Relaxed point defects in Ca2HfY2Si3O13 (P-1)

Each is one defect in a periodic cell, named by the atoms that it adds and removes. Nearby atoms may have rearranged, and its site needn't be the most stable one. Unless it was free, the lattice is the bulk crystal's, which may come from another functional.

Hf in place of one O atom (Ca12Hf7O77Si18Y12, charge -1, atomic moments summing to 0.7 μB), loosely relaxed in r2SCAN+rVV10:
126
Lattice="-4.6835 6.5733 -7.9441 -4.4098 6.9008 7.9448 9.2774 6.7374 0.0008" pbc="T T T"
Hf -2.466 8.189 -7.889
O -2.894 9.412 -6.129
O -2.526 6.994 -5.975
O 1.688 11.824 -5.724
O 4.046 13.037 -5.344
Ca 0.179 9.971 -5.161
O 3.881 10.476 -5.227
Ca -0.068 13.309 -5.217
Si -2.641 8.284 -4.948
Si 3.072 11.838 -4.877
O 1.831 15.029 -4.801
O 1.8 8.2 -4.626
O -1.256 8.408 -4.161
O -3.962 8.28 -4.037
O -3.318 4.763 -3.855
O -0.628 5 -3.932
O -3.142 12.022 -3.813
O -0.523 11.59 -3.691
O 2.953 11.849 -3.267
Si 1.641 15.054 -3.192
Si -1.955 5.002 -3.035
Si 1.548 8.241 -3.012
Si -1.899 11.636 -2.87
Ca -4.781 10.042 -2.824
O 0.734 13.772 -2.787
O 0.703 16.34 -2.827
O 0.733 9.603 -2.658
Ca 4.483 10.025 -2.708
O 0.586 7.019 -2.569
Ca 4.579 6.691 -2.482
Ca 4.67 13.421 -2.525
O 2.969 15.125 -2.3
O -2.152 6.334 -2.109
O 2.919 8.263 -2.129
O -2.398 10.277 -2.106
Y 1.179 11.702 -1.975
Y 0.929 4.924 -1.889
Y -1.012 15.078 -1.903
O -1.695 3.917 -1.838
Y 8.082 8.415 -1.824
O -1.57 12.735 -1.65
Y -1.152 8.325 -1.635
O 5.702 8.509 -1.462
O -3.402 15.165 -1.518
O -4.608 11.854 -1.316
O 4.966 4.995 -0.805
O 5.162 11.704 -0.847
O 2.664 3.652 -0.669
O 2.895 10.429 -0.729
O 2.957 13.098 -0.74
O -6.885 10.466 -0.626
O 2.632 6.231 -0.536
O -6.894 12.974 -0.436
Si -5.876 11.713 -0.308
Si 3.692 11.751 -0.152
O 0.266 1.643 -0.096
Si 3.514 4.933 -0.072
Hf -2.113 5.175 -0.07
O 0.511 8.378 -0.054
Si -3.981 8.576 -0.088
Hf -3.219 10.82 -0.099
O 0.325 14.947 -0.075
Hf 2.418 8.38 0.01
Hf 2.457 15.049 -0.009
O -0.104 4.937 0.078
Hf 6.963 5.133 0.052
Si 5.876 8.488 0.139
O 0.734 12.046 0.11
Si -3.371 15.296 0.084
O -0.18 18.499 0.137
O -1.889 7.077 0.332
O -1.283 10.435 0.298
Hf -1.146 12.463 0.384
O 6.828 7.206 0.519
O 6.815 9.736 0.616
O -2.37 14.137 0.651
O -2.596 16.608 0.709
O -4.823 15.154 0.786
O 4.454 8.398 0.907
O -5.085 8.121 1.138
O -5.225 11.646 1.161
O 3.734 11.771 1.443
O 3.609 4.898 1.526
Y -0.996 8.56 1.73
O 2.178 9.64 1.809
O 1.939 16.344 1.81
Y 1.322 18.566 1.798
Y -0.853 1.836 1.879
Y 1.197 5.132 1.878
O 2.196 7.187 1.87
Y -0.799 15.369 1.921
O 2.059 13.879 1.962
O -2.853 5.162 2.06
Y 1.502 11.737 2.109
O -2.8 11.741 2.193
O -0.576 13.007 2.364
Ca -4.415 13.493 2.55
O -0.564 6.427 2.688
Ca -4.487 10.036 2.727
Ca 4.821 10.129 2.659
O -0.622 3.879 2.822
Ca 4.771 13.473 2.764
Si 2.046 8.438 2.907
O -0.552 10.526 2.922
Si -1.566 5.203 3.047
Si 2.006 15.166 2.953
Si -1.475 11.826 3.126
O -2.693 8.336 3.257
O 0.68 8.524 3.703
O 3.37 8.469 3.825
O 0.614 15.134 3.777
O 3.315 15.285 3.878
O 4.005 11.819 4.096
O 1.352 11.812 4.357
O -1.911 5.248 4.629
O -1.618 12.09 4.708
Si -2.92 8.402 4.859
Ca -0.009 6.885 5.034
Si 2.769 11.857 5.103
O -3.741 9.771 5.152
Ca -0.056 10.156 5.25
O -3.941 7.2 5.25
O -1.607 8.388 5.828
Y 5.551 11.827 6.039
O 2.78 13.146 6.1
O 3.011 10.711 6.232

Hf in place of one O atom (Ca12Hf7O77Si18Y12, charge -3, atomic moments summing to 0.7 μB), loosely relaxed in r2SCAN+rVV10:
126
Lattice="-4.6835 6.5733 -7.9441 -4.4098 6.9008 7.9448 9.2774 6.7374 0.0008" pbc="T T T"
Hf -2.479 8.162 -7.908
O -2.977 9.392 -6.139
O -2.574 6.99 -6.004
O 1.692 11.855 -5.729
O 4.062 13.05 -5.439
O 3.823 10.488 -5.178
Ca 0.186 9.981 -5.147
Si -2.665 8.268 -4.968
Si 3.081 11.897 -4.889
O 1.916 15.027 -4.754
O 1.809 8.169 -4.623
O -1.266 8.405 -4.208
O -3.96 8.269 -4.015
O -0.61 5.018 -3.853
O 5.999 11.369 -3.919
O -3.194 11.853 -3.806
O -0.498 11.679 -3.735
O 3.006 11.967 -3.277
Si 1.695 15.076 -3.152
Si -1.981 4.977 -3.041
Si 1.573 8.231 -3.02
Si -1.869 11.704 -2.906
O 0.779 9.629 -2.784
Ca -4.707 10.068 -2.823
O 0.757 16.374 -2.815
Ca 4.47 10.024 -2.723
O 0.776 13.815 -2.728
O 0.622 7.013 -2.557
Ca 4.566 6.659 -2.503
Ca -4.58 6.735 -2.388
O -2.269 6.328 -2.179
O 3.006 15.164 -2.213
O 2.933 8.256 -2.117
O -2.138 10.335 -2.059
Y 1.227 11.703 -2.028
Y -1.071 15.145 -2.019
Y -1.189 1.682 -1.866
Y 0.901 4.901 -1.872
O -1.703 3.927 -1.817
O -1.711 12.936 -1.82
Y -1.124 8.275 -1.72
O 5.717 8.519 -1.482
O -3.433 15.169 -1.412
O -4.517 11.698 -1.12
O 5.15 11.554 -0.888
O 4.931 5.027 -0.8
O 2.657 3.632 -0.668
O 2.851 10.445 -0.75
O 3.027 13.105 -0.708
O -6.871 10.409 -0.586
O 2.549 6.205 -0.497
O -6.789 12.946 -0.482
O 0.557 8.652 -0.189
Si -5.847 11.628 -0.197
Si 3.709 11.722 -0.153
O 0.255 1.57 -0.124
Si 3.477 4.925 -0.068
Hf -2.132 5.224 -0.079
Hf -2.918 10.651 -0.112
O 0.723 12.239 -0.058
O 0.049 14.868 -0.091
Hf 6.959 5.144 0.005
Hf 2.403 8.398 0.001
Hf 2.283 14.986 -0.011
O -0.118 4.63 0.129
O -1.239 6.919 0.1
Si -3.677 8.298 0.12
Si 5.87 8.505 0.119
O -0.19 18.46 0.083
Si -3.42 15.324 0.172
Hf -1.169 12.69 0.263
O 6.801 7.206 0.5
O 6.776 9.741 0.667
O -1.094 10.68 0.692
O -2.612 16.644 0.727
O -2.554 14.127 0.839
O 4.445 8.419 0.88
O -4.888 15.239 0.85
O -5.353 8.48 1.014
O -5.542 11.609 1.376
O 3.698 11.695 1.442
O 3.594 4.886 1.528
Y -1.084 8.565 1.595
O 1.574 16.201 1.748
Y -0.824 1.897 1.846
Y 1.157 5.13 1.845
O 2.083 9.617 1.799
Y 1.306 18.514 1.788
O 2.172 7.185 1.881
Y 1.287 11.64 1.966
O 2.023 13.781 1.966
Y -0.839 15.378 1.951
O -2.801 5.244 2.079
O -0.664 12.931 2.343
O -2.936 11.652 2.357
Ca 4.676 13.54 2.514
Ca 4.937 10.181 2.645
Ca -4.41 13.454 2.552
O -0.517 6.483 2.742
Ca 4.666 6.768 2.653
Ca -4.495 10.038 2.742
O -0.641 3.907 2.862
Si 2.104 8.442 2.918
Si 1.916 15.097 2.922
Si -1.528 5.27 3.089
O -0.592 10.424 3.1
Si -1.53 11.742 3.144
O -2.709 8.292 3.251
O 3.533 8.527 3.681
O 0.557 15.065 3.799
O 3.242 15.309 3.812
O 0.921 8.498 3.953
O 4.117 11.884 4.102
O 1.407 11.864 4.241
O -1.825 5.282 4.687
O -1.619 12.1 4.734
Si -2.902 8.39 4.841
Si 2.807 11.908 5.016
O -3.747 9.753 5.146
Ca 0.078 6.857 5.187
O -3.933 7.218 5.288
Ca 0.005 10.17 5.288
O -1.589 8.389 5.817
Y 5.624 11.864 6.025
O 2.917 10.732 6.148
O 2.772 13.164 6.066

Hf in place of one O atom (Ca12Hf7O77Si18Y12, charge -5, atomic moments summing to 0.6 μB), loosely relaxed in r2SCAN+rVV10:
126
Lattice="-4.6835 6.5733 -7.9441 -4.4098 6.9008 7.9448 9.2774 6.7374 0.0008" pbc="T T T"
O -2.816 9.475 -6.178
O -2.598 7.044 -6.101
O 1.644 11.841 -5.734
O 3.904 10.449 -5.271
O 3.981 12.996 -5.273
Ca 0.179 9.978 -5.163
Ca -0.238 13.225 -5.067
Si -2.679 8.313 -5.043
Si 3.015 11.758 -4.872
O 1.809 14.982 -4.822
O 1.995 8.282 -4.715
O -4.046 8.253 -4.215
O -1.283 8.303 -4.249
O -3.286 11.975 -3.953
O -3.28 4.911 -3.875
O -0.56 5.006 -3.789
O -0.764 11.462 -3.644
O 2.816 11.716 -3.265
Si 1.6 15.003 -3.215
Si 1.709 8.233 -3.126
Ca -4.836 10.071 -3.063
Si -1.941 4.995 -2.986
O 0.739 16.334 -2.871
O 0.84 9.565 -2.795
Ca 4.521 10.002 -2.762
Ca 4.524 13.328 -2.751
O 0.654 13.733 -2.84
O 0.725 7.022 -2.698
Si -2.203 11.419 -2.728
Ca -4.398 13.352 -2.378
O 2.948 15.05 -2.337
O 3.005 8.213 -2.126
Y -1.156 1.64 -1.878
O -1.892 3.784 -1.884
Y 0.968 4.97 -1.915
O -2.047 6.249 -1.918
Y -1.031 8.445 -1.949
O -1.884 12.96 -1.873
Y 1.116 18.396 -1.88
Y 0.811 11.647 -1.83
Y -1 15.041 -1.805
O 5.681 8.451 -1.473
O -3.407 15.336 -1.479
O -1.168 10.606 -1.209
O 4.973 11.504 -0.98
O 4.954 5.137 -0.83
O 2.721 3.652 -0.677
Hf -3.387 10.105 -0.702
O 2.581 12.905 -0.679
O 2.606 10.351 -0.642
O -6.888 10.477 -0.532
O -6.551 12.966 -0.538
O 2.466 6.187 -0.446
Si -3.851 7.763 -0.381
Si -5.458 11.654 -0.155
Si 3.532 11.662 -0.223
O 0.553 15.097 -0.195
O 0.316 1.674 -0.122
Hf -2.253 4.978 -0.058
Si 3.517 4.966 -0.089
O 0.336 8.288 -0.068
Hf 2.591 15.16 -0.11
O -0.266 4.948 -0.016
Hf 7.001 5.151 -0.009
Hf 2.289 8.345 0.035
Hf -6.797 15.055 -0.006
Si 5.805 8.431 0.114
Hf -1.931 12.188 0.147
O -4.014 12.691 0.063
Si -3.283 15.365 0.121
O -0.137 18.703 0.074
O 0.095 12.224 0.291
O 6.843 7.214 0.482
O -2.043 14.331 0.466
O -2.835 6.83 0.609
O 6.722 9.703 0.597
O -2.565 16.726 0.685
O 4.376 8.359 0.877
O -4.763 8.686 0.899
O -4.731 15.268 0.861
O -2.389 10.229 1.021
O 3.716 11.664 1.374
O 3.634 4.938 1.505
O -5.671 11.546 1.523
Y 1.384 18.505 1.719
Y -0.887 1.743 1.837
Y 1.188 5.149 1.822
Y -1.007 8.638 1.786
O 1.896 9.622 1.802
O 1.851 16.267 1.754
O 2.157 7.219 1.906
Y 1.394 11.866 1.93
Y -0.53 15.283 1.858
O 2.413 13.903 1.981
O -2.914 4.967 2.185
O -0.683 6.416 2.338
O -2.663 12.26 2.393
Ca -4.57 13.424 2.392
Ca -4.452 6.778 2.484
O -0.634 3.864 2.662
Ca 4.78 10.115 2.706
Ca -4.161 10.22 2.658
O -0.548 10.658 2.856
O -0.275 13.229 2.859
Si 2.236 15.227 2.928
Si -1.537 5.209 2.981
Si 1.923 8.457 2.959
Si -1.323 12.043 3.226
O -2.661 8.332 3.271
O 0.541 8.402 3.752
O 3.261 8.586 3.847
O -5.688 8.684 3.766
O 0.924 15.234 3.85
O 4.211 11.922 4.093
O 1.547 11.644 4.235
O -1.709 5.308 4.591
O -1.493 12.014 4.843
Si -2.851 8.403 4.875
Si 2.924 11.848 5.027
O -3.651 9.789 5.191
Ca -0.025 10.155 5.202
O -3.846 7.218 5.343
Ca 0.333 13.569 5.28
O -1.515 8.405 5.804
O 2.747 13.178 5.972
O 3.132 10.765 6.229

Hf in place of one Ca atom (Ca11Hf7O78Si18Y12, charge +2), loosely relaxed in r2SCAN+rVV10:
126
Lattice="-4.6835 6.5733 -7.9441 -4.4098 6.9008 7.9448 9.2774 6.7374 0.0008" pbc="T T T"
Hf -2.429 8.181 -7.917
O -2.897 9.485 -6.184
O -2.601 7.079 -5.946
O 1.72 11.848 -5.82
Ca -0.07 6.632 -5.279
Ca 0.241 10.014 -5.216
O 3.892 10.472 -5.233
O 4.044 13.058 -5.208
Si -2.683 8.408 -4.978
Si 3.042 11.81 -4.872
O 1.758 14.946 -4.821
O 1.832 8.197 -4.673
O -1.313 8.518 -4.151
O -3.997 8.453 -4.027
O -3.277 4.813 -3.79
O -0.567 4.977 -3.791
O -0.578 11.697 -3.799
O -3.288 11.26 -3.637
O 2.833 11.817 -3.261
Si 1.652 15.018 -3.207
Si 1.63 8.241 -3.062
Si -1.919 4.962 -2.941
Si -1.874 11.597 -2.881
Hf -4.812 9.997 -2.765
O 0.824 16.346 -2.789
O 0.791 9.599 -2.739
Ca 4.445 10.035 -2.738
Ca 4.705 13.368 -2.703
Ca -4.448 13.451 -2.655
O 0.749 13.785 -2.669
O 0.631 7.031 -2.637
O 3.114 15.125 -2.468
O 2.953 8.233 -2.105
O -2.086 6.286 -1.968
O -2.069 12.953 -1.974
Y 0.942 4.912 -1.863
Y 8.118 8.346 -1.87
Y 1.012 11.675 -1.892
Y -1.027 15.073 -1.857
Y 1.001 18.39 -1.855
Y -1.043 8.338 -1.829
O -1.724 3.875 -1.729
O -1.59 10.56 -1.659
O 5.731 8.549 -1.529
O -3.681 8.767 -1.506
O -3.45 15.274 -1.508
O -4.237 11.636 -1.035
O 5.032 11.788 -0.877
O 4.944 5.091 -0.847
O -6.38 10.303 -0.784
O 2.679 3.647 -0.669
O 2.697 10.479 -0.664
O 2.688 13.076 -0.606
O -6.673 12.88 -0.477
O 2.46 6.193 -0.441
Si -5.626 11.648 -0.155
O 0.295 1.629 -0.108
Si 3.508 4.961 -0.096
O 0.358 8.396 -0.056
Si 3.586 11.765 -0.131
O 0.418 15.164 -0.106
Hf -2.219 5.122 -0.031
Hf 7.005 5.12 -0.023
Hf 2.33 8.367 0.024
Hf -2.101 11.868 0.013
Hf 2.367 15.089 0.049
Si 5.824 8.517 0.068
Si -3.436 8.579 0.096
O -0.157 11.928 0.118
Si -3.348 15.247 0.089
O -0.115 18.586 0.121
O -0.257 5.079 0.194
O -2.422 7.308 0.374
O 6.849 7.279 0.45
O -2.339 13.99 0.459
O -2.577 9.839 0.702
O 6.644 9.828 0.668
O -2.533 16.547 0.691
O 4.374 8.393 0.8
O -4.793 15.107 0.833
O -4.843 8.411 0.875
O -5.438 11.671 1.427
O 3.627 4.922 1.501
O 3.694 11.775 1.463
O 2.011 16.413 1.724
Y -0.919 1.765 1.836
Y 1.248 5.126 1.847
O 1.978 9.653 1.764
Y -0.843 8.514 1.901
Y 1.28 11.843 1.892
Y -7.925 11.879 1.858
O 2.191 13.986 1.906
Y -0.781 15.271 1.885
O 2.17 7.213 1.968
O -2.746 11.999 2.14
O -2.781 5.239 2.197
Ca 4.627 6.781 2.643
Ca -4.256 10.176 2.738
Ca 4.863 10.179 2.663
O -0.597 10.604 2.726
O -0.424 13.178 2.721
Ca 4.723 13.541 2.692
O -0.451 6.363 2.796
Si 2.049 8.532 2.948
Si 2.105 15.292 2.917
O -0.687 3.746 2.983
Si -1.43 11.96 3.095
Si -1.483 5.171 3.157
O -2.635 8.348 3.257
O 0.673 8.519 3.763
O 3.398 8.622 3.815
O 0.746 15.278 3.753
O 3.46 15.369 3.78
O 4.216 11.854 4.147
O 1.513 11.7 4.174
O -1.654 11.971 4.705
O -1.578 5.089 4.811
Si -2.85 8.388 4.87
Si 2.876 11.826 5.016
O -3.835 7.154 5.247
O -3.695 9.738 5.195
Ca -0.044 10.204 5.23
Ca 0.282 13.59 5.25
O -1.532 8.359 5.83
O 2.755 13.14 5.998
O 3.063 10.727 6.216

Hf in place of one Ca atom (Ca11Hf7O78Si18Y12, charge +1, atomic moments summing to 0.7 μB), loosely relaxed in r2SCAN+rVV10:
126
Lattice="-4.6835 6.5733 -7.9441 -4.4098 6.9008 7.9448 9.2774 6.7374 0.0008" pbc="T T T"
Hf -2.423 8.181 -7.912
O -2.85 9.495 -6.191
O -2.607 7.084 -5.947
O 1.712 11.857 -5.811
Ca -0.101 6.627 -5.25
Ca 0.227 10.008 -5.223
O 3.874 10.471 -5.223
O 4.044 13.049 -5.217
Ca -0.064 13.355 -5.245
Si -2.701 8.412 -4.986
Si 3.034 11.817 -4.862
O 1.806 14.91 -4.764
O 1.827 8.199 -4.687
O -4.059 8.438 -4.094
O -1.349 8.509 -4.131
O -3.273 4.782 -3.794
O -0.555 4.95 -3.771
O -0.599 11.653 -3.801
O -3.324 11.324 -3.665
O 2.83 11.823 -3.249
Si 1.62 8.232 -3.075
Si 1.693 14.984 -3.141
Si -1.917 4.929 -2.941
Hf -4.96 9.921 -2.865
Si -1.911 11.583 -2.891
Ca -4.521 6.618 -2.698
O 0.611 7.024 -2.664
O 0.786 9.59 -2.739
Ca 4.422 10.024 -2.738
Ca -4.416 13.436 -2.658
O 0.703 13.76 -2.699
O 0.869 16.33 -2.747
O 3.05 14.932 -2.193
O 2.946 8.201 -2.125
O -2.093 6.261 -1.98
O -2.033 12.962 -2
Y 0.952 4.919 -1.873
Y 8.122 8.34 -1.866
Y 0.985 11.666 -1.882
Y -1.02 15.06 -1.855
Y 1.043 18.393 -1.86
Y -1.072 8.338 -1.828
O -1.746 3.85 -1.722
O -1.64 10.554 -1.657
O 5.717 8.543 -1.522
O -3.68 8.678 -1.534
O -3.449 15.279 -1.506
O 4.947 5.105 -0.862
O 5.014 11.815 -0.862
O -6.219 10.353 -0.832
O -4.155 12.012 -0.755
O 2.7 3.647 -0.678
O 2.746 10.402 -0.68
O 2.57 12.957 -0.493
O 2.457 6.187 -0.442
O -6.73 12.879 -0.429
O 0.299 1.646 -0.1
Si 3.517 4.967 -0.099
O 0.361 8.38 -0.079
Si -5.599 11.719 -0.091
Si 3.576 11.706 -0.105
O 0.451 15.146 -0.122
Hf -2.217 5.134 -0.036
Hf 6.999 5.12 -0.023
Hf 2.332 8.35 0.024
Hf -2.135 11.89 0.005
Hf 2.408 15.052 0.008
O -0.254 5.106 0.143
Si 5.819 8.508 0.076
Si -3.444 8.568 0.063
O -0.156 11.902 0.11
Si -3.33 15.245 0.089
O -0.122 18.563 0.107
O -2.387 7.327 0.355
O 6.869 7.285 0.44
O -2.252 14.042 0.441
O 6.622 9.828 0.681
O -2.624 9.851 0.695
O -2.551 16.57 0.695
O 4.38 8.366 0.821
O -4.769 15.079 0.84
O -4.839 8.369 0.869
O 3.643 4.935 1.494
O -5.543 11.654 1.508
O 3.711 11.702 1.489
O 1.925 9.649 1.737
O 1.979 16.39 1.685
Y 1.241 5.136 1.847
Y -0.927 1.788 1.856
Y -0.841 8.549 1.88
Y -7.937 11.874 1.856
Y 1.28 11.864 1.856
O 2.238 13.971 1.932
Y -0.764 15.286 1.869
O 2.185 7.22 1.982
O -2.757 12.031 2.138
O -2.785 5.278 2.155
O -0.46 6.44 2.733
Ca -4.241 10.174 2.725
Ca 4.934 10.169 2.701
O -0.61 10.625 2.721
O -0.417 13.193 2.709
Ca 4.703 13.531 2.692
O -0.624 3.855 2.789
Si 2.043 8.553 2.942
Si 2.114 15.3 2.902
Si -1.462 5.226 3.088
Si -1.432 11.984 3.087
O -2.633 8.356 3.261
O 0.757 15.283 3.746
O 0.676 8.538 3.77
O 3.396 8.675 3.803
O 3.463 15.406 3.775
O 1.53 11.697 4.156
O 4.245 11.84 4.166
O -1.592 5.131 4.734
O -1.644 11.991 4.698
Si -2.844 8.385 4.874
Si 2.887 11.815 5.012
O -3.683 9.738 5.208
Ca -0.038 10.203 5.228
Ca 0.295 13.59 5.231
O -3.84 7.158 5.25
O -1.528 8.342 5.837
O 2.758 13.137 5.987
O 3.052 10.72 6.215

Si in place of one O atom (Ca12Hf6O77Si19Y12, charge +2), loosely relaxed in r2SCAN+rVV10:
126
Lattice="-4.6835 6.5733 -7.9441 -4.4098 6.9008 7.9448 9.2774 6.7374 0.0008" pbc="T T T"
Hf -2.443 8.205 -7.897
O -2.895 9.455 -6.169
O -2.628 7.035 -5.996
O 1.688 11.752 -5.814
O 3.992 12.999 -5.313
Ca 0.124 10.02 -5.199
O 3.865 10.424 -5.169
Si -2.71 8.328 -4.986
Si 3.015 11.78 -4.878
O 1.76 8.215 -4.686
O 1.674 14.997 -4.582
O -4.035 8.319 -4.086
O -1.346 8.458 -4.142
O -3.273 4.816 -3.81
O -0.563 5.041 -3.755
O -3.193 11.58 -3.835
O -0.469 11.854 -3.74
O 2.793 11.872 -3.273
Si 1.595 8.274 -3.078
Si 1.592 15.031 -2.982
Si -1.933 4.996 -2.939
Si -1.863 11.708 -2.943
O 0.739 9.62 -2.762
Ca 4.523 10.018 -2.793
Ca -4.716 10.066 -2.743
O 0.632 7.062 -2.613
Ca 4.657 13.377 -2.642
Y -1.629 15.126 -2.3
O 3.034 15.064 -2.307
O 2.954 8.297 -2.181
O 0.615 13.893 -2.226
O 0.664 16.223 -2.223
O -2.139 6.31 -1.962
Y -1.134 1.649 -1.906
Y 0.955 4.945 -1.886
Y 1.04 11.63 -1.878
O -2.072 12.984 -1.924
O -1.721 3.884 -1.753
Y -1.076 8.348 -1.841
O -1.784 10.541 -1.799
Y 1.107 18.505 -1.824
O 5.783 8.487 -1.567
O -3.673 15.166 -1.378
O -4.082 8.472 -1.129
O 4.934 5.127 -0.859
O 5.119 11.602 -0.855
O -4.152 11.873 -0.822
O 2.658 3.685 -0.667
O -6.301 10.413 -0.737
O 2.689 10.482 -0.68
O 2.978 13.074 -0.659
Si 0.519 15.034 -0.735
O 2.512 6.252 -0.537
O -6.644 12.949 -0.472
O 0.263 1.606 -0.09
Si 3.493 4.999 -0.12
O 0.368 8.443 -0.144
Hf 2.326 8.367 -0.065
Si -5.584 11.738 -0.078
Si 3.672 11.689 -0.129
Hf 3.063 15.122 -0.079
Hf -2.168 5.121 -0.043
Si 5.836 8.484 0.034
Hf -2.149 11.878 -0.002
O -0.209 5.124 0.096
O -0.147 11.935 0.053
O -0.144 18.376 0.083
Si -3.445 15.198 0.198
Si -3.307 8.504 0.283
O -2.243 7.281 0.409
O 6.723 7.198 0.549
O -2.373 9.795 0.599
O 4.358 8.471 0.722
O 6.694 9.755 0.668
O -2.544 13.908 0.654
O -2.599 16.511 0.713
O -4.88 15.183 0.962
O -4.586 8.444 1.291
O 3.599 4.96 1.48
O -5.503 11.696 1.514
O 3.699 11.696 1.471
O 2.034 16.363 1.614
O 1.849 9.652 1.703
Y 1.216 5.096 1.848
O 2.137 7.232 1.844
Y 1.302 11.891 1.849
O 2.341 13.937 1.838
Y -0.901 1.778 1.888
Y -0.722 8.555 1.867
Y -0.914 15.254 1.933
Y 1.339 18.555 1.857
O -2.797 5.296 2.087
O -2.736 11.845 2.166
Ca 4.708 6.77 2.444
Ca 5.011 10.197 2.506
O -0.477 13.154 2.641
Ca -4.451 13.512 2.64
O -0.669 3.878 2.718
O -0.468 6.477 2.759
Si 2.162 8.531 2.82
Ca -4.303 10.195 2.847
O -0.487 10.577 2.81
Si 2.106 15.245 2.805
Ca 4.699 13.478 2.853
Si -1.49 5.241 3.064
Si -1.407 11.897 3.093
O -2.532 8.437 3.249
O 3.62 8.624 3.513
O 0.73 15.222 3.638
O 3.389 15.374 3.791
O 1.085 8.52 4.007
O 1.579 11.924 4.099
O 4.293 11.666 4.26
O -1.743 5.201 4.67
O -1.609 11.981 4.704
Si -2.816 8.444 4.838
Si 2.887 11.849 5.026
O -3.831 7.208 5.169
O -3.702 9.769 5.177
Ca 0.245 13.607 5.206
Ca 0.118 6.811 5.262
Ca 0.012 10.249 5.286
O -1.538 8.411 5.831
O 2.664 10.673 6.139
O 2.936 13.104 6.077
Hf 2.56 11.954 7.931

Si in place of one O atom (Ca12Hf6O77Si19Y12, charge +4), loosely relaxed in r2SCAN+rVV10:
126
Lattice="-4.6835 6.5733 -7.9441 -4.4098 6.9008 7.9448 9.2774 6.7374 0.0008" pbc="T T T"
Hf -2.446 8.188 -7.919
O -2.825 9.473 -6.22
O -2.612 7.05 -6.007
O 1.682 11.77 -5.791
Ca 0.131 9.96 -5.291
O 3.986 13.002 -5.254
Ca -0.168 6.596 -5.225
O 3.833 10.431 -5.1
Si -2.742 8.363 -5.026
O 1.827 8.013 -4.751
Si 2.989 11.796 -4.83
O 1.756 14.849 -4.446
O -4.114 8.348 -4.203
O -1.399 8.46 -4.151
O -3.284 4.801 -3.797
O -3.166 11.429 -3.79
O -0.444 11.787 -3.797
O -0.563 4.929 -3.736
O 2.766 11.879 -3.22
Si 1.624 8.108 -3.147
O 0.74 9.462 -2.978
Si -1.815 11.694 -2.964
Si -1.935 4.919 -2.925
Ca -4.797 10.025 -2.809
Si 1.626 14.962 -2.847
Ca -4.491 6.682 -2.716
O 0.6 6.966 -2.655
Ca 4.478 10.036 -2.722
O 0.734 16.235 -2.39
O 2.926 8.227 -2.186
O 0.66 13.717 -2.143
Y -1.358 15.169 -2.078
O -2.105 6.246 -1.961
Y 1.01 11.286 -2.034
O -2.095 13.019 -2.033
O 3.007 14.933 -1.985
Y -1.145 1.649 -1.881
Y 0.966 4.904 -1.876
Y -1.097 8.298 -1.895
Y 1.062 18.457 -1.849
O -1.827 3.833 -1.707
O -1.498 10.665 -1.702
O 5.719 8.508 -1.506
O -3.504 8.609 -1.504
O -3.55 15.276 -1.478
O 4.959 5.096 -0.831
O 4.949 11.921 -0.842
O 2.708 3.651 -0.704
O -6.284 10.424 -0.678
O 2.754 10.39 -0.727
O -4.149 11.977 -0.732
O 2.513 6.214 -0.532
O -6.691 12.934 -0.446
O 2.419 12.922 -0.407
Si 0.811 13.604 -0.426
O 0.381 8.552 -0.188
O 0.263 1.615 -0.083
Si 3.508 4.968 -0.11
Si 3.55 11.673 -0.086
Hf -2.21 11.926 -0.068
Hf -2.199 5.143 -0.031
Hf 6.979 5.111 0.029
Hf 2.329 8.317 -0.034
Si -5.608 11.785 -0.027
O -0.013 12.222 -0.049
O -0.247 5.121 0.101
Si 5.796 8.506 0.088
Si -3.265 8.565 0.075
Si -3.343 15.233 0.11
Hf 2.779 15.315 0.136
O -0.135 18.456 0.128
O -2.165 14.073 0.35
O -2.248 7.332 0.415
O 6.739 7.24 0.572
O -2.499 9.895 0.642
O 6.602 9.807 0.716
O -2.552 16.542 0.725
O 4.337 8.431 0.809
O -4.678 8.403 0.909
O -4.756 15.03 0.878
O 3.595 4.946 1.486
O 3.684 11.675 1.5
O -5.557 11.641 1.56
O 1.812 16.333 1.64
O 1.934 9.642 1.719
Y -0.962 1.77 1.892
Y 1.192 5.082 1.86
O 2.106 7.208 1.875
Y -0.769 8.533 1.87
Y 1.289 18.623 1.883
O -2.732 12.067 2.036
O 2.383 13.979 1.973
Y -0.835 15.311 1.966
O -2.83 5.305 2.108
Y 1.395 11.806 2.065
Ca 4.676 6.758 2.491
O -0.559 10.658 2.62
O -0.367 13.191 2.582
O -0.709 3.861 2.726
Ca 4.986 10.16 2.659
O -0.479 6.44 2.759
Ca -4.165 10.219 2.797
Ca 4.738 13.528 2.779
Si 2.069 8.505 2.871
Si 2.09 15.286 2.928
Si -1.407 12.01 2.995
Si -1.52 5.231 3.076
O -2.597 8.414 3.24
O 3.469 8.569 3.691
O 0.775 8.553 3.807
O 0.738 15.232 3.763
O 3.438 15.536 3.761
O 1.507 11.78 4.236
O 4.222 11.761 4.207
O -1.646 12.011 4.6
O -1.752 5.197 4.69
Si -2.838 8.4 4.849
Si 2.879 11.857 5.078
Ca 0.172 6.836 5.213
O -3.872 7.185 5.178
O -3.68 9.744 5.21
Ca -0.095 10.216 5.242
Ca 0.26 13.59 5.314
O -1.538 8.346 5.818
O 2.832 13.162 6.06
O 2.898 10.722 6.241
